Relaxed structures from a DFT study of gaseous IrBr; name: iridium monobromide

They can include metastable forms and fragments. An ion may have rearranged or come apart. Learned potentials proposed many of the starting structures.

The neutral form of IrBr (1 Br and 1 Ir atoms, triplet), relaxed in ωB97X-D3(BJ):
2
pbc="F F F"
Ir 1.128 -0.035 0.241
Br -1.128 0.035 -0.241

The cation of IrBr (1 Br and 1 Ir atoms, charge +1, quartet), relaxed in ωB97X-D3(BJ):
2
pbc="F F F"
Ir 1.094 -0.05 0.192
Br -1.094 0.05 -0.192

The anion of IrBr (1 Br and 1 Ir atoms, charge -1, quartet), relaxed in ωB97X-D3(BJ):
2
pbc="F F F"
Ir 1.226 -0.073 0.227
Br -1.226 0.073 -0.227
